Relaxed crystal structures

NaPbCl3 (R-3), relaxed in r2SCAN+rVV10:
{"group": "R-3", "cell": {"a": 7.256, "c": 18.558}, "sites": [["Na", "6c", 0, 0, 0.1471], ["Pb", "6c", 0, 0, 0.3533], ["Cl", "18f", 0.016, 0.3013, 0.7504]]}

CsSiBr3 (R-3m), relaxed in r2SCAN+rVV10:
{"group": "R-3m", "cell": {"a": 7.474, "c": 24.096}, "sites": [["Cs", "6c", 0, 0, 0.1133], ["Si", "6c", 0, 0, 0.2917], ["Br", "18h", 0.1601, 0.8399, 0.2403]]}

KSnCl3 (R-3), relaxed in r2SCAN+rVV10:
{"group": "R-3", "cell": {"a": 7.928, "c": 17.772}, "sites": [["K", "6c", 0, 0, 0.1279], ["Sn", "6c", 0, 0, 0.3521], ["Cl", "18f", 0.0188, 0.2674, 0.7377]]}

RbSnBr3 (R-3), relaxed in r2SCAN+rVV10:
{"group": "R-3", "cell": {"a": 8.388, "c": 20.102}, "sites": [["Rb", "6c", 0, 0, 0.1283], ["Sn", "6c", 0, 0, 0.341], ["Br", "18f", -0.0046, 0.2625, 0.7406]]}

CsSnCl3 (P63/mmc), relaxed in r2SCAN+rVV10:
{"group": "P6_3/mmc", "cell": {"a": 7.454, "c": 6.892}, "sites": [["Cs", "2d", "1/3", "2/3", 0.75], ["Sn", "2a", 0, 0, 0], ["Cl", "6h", 0.1735, 0.347, 0.25]]}

CsSnCl3 (Cmc21), relaxed in r2SCAN+rVV10:
{"group": "Cmc2_1", "cell": {"a": 7.352, "b": 11.558, "c": 8.088}, "sites": [["Cs", "4a", 0, 0.3286, 0.75], ["Sn", "4a", 0, 0.0134, 0.9561], ["Cl", "4a", 0, 0.1733, 0.2907], ["Cl", "8b", 0.2558, 0.0766, 0.6247]]}

CsSnBr3 (Cmc21), relaxed in r2SCAN+rVV10:
{"group": "Cmc2_1", "cell": {"a": 7.803, "b": 12.299, "c": 8.058}, "sites": [["Cs", "4a", 0, 0.3219, 0.75], ["Sn", "4a", 0, 0.0106, 0.9453], ["Br", "4a", 0, 0.1818, 0.2842], ["Br", "8b", 0.2614, 0.0719, 0.6342]]}

KSnCl3 (P-31m), relaxed in r2SCAN+rVV10:
{"group": "P-31m", "cell": {"a": 7.144, "c": 7.752}, "sites": [["K", "2d", "1/3", "2/3", 0.5], ["Sn", "2c", "1/3", "2/3", 0], ["Cl", "6k", 0.3682, 0, 0.2239]]}
